Relaxed structures from a DFT study of ZrI2 (Pmn21)

They can include metastable forms and reference structures, such as a clean host or a free molecule. Learned potentials proposed many of the starting structures, and made any amorphous part.

A crystal (ZrI2), relaxed in rev-vdW-DF2:
{"group": "P2_1/m", "cell": {"a": 6.85, "b": 3.744, "c": 15.125, "beta": 95.56}, "sites": [["I", "2e", 0.05, 0.75, 0.3538], ["I", "2e", 0.1023, 0.25, 0.1091], ["I", "2e", 0.3896, 0.25, 0.8537], ["I", "2e", 0.4453, 0.75, 0.6092], ["Zr", "2e", 0.1875, 0.25, 0.4967], ["Zr", "2e", 0.3112, 0.75, 0.9963]]}
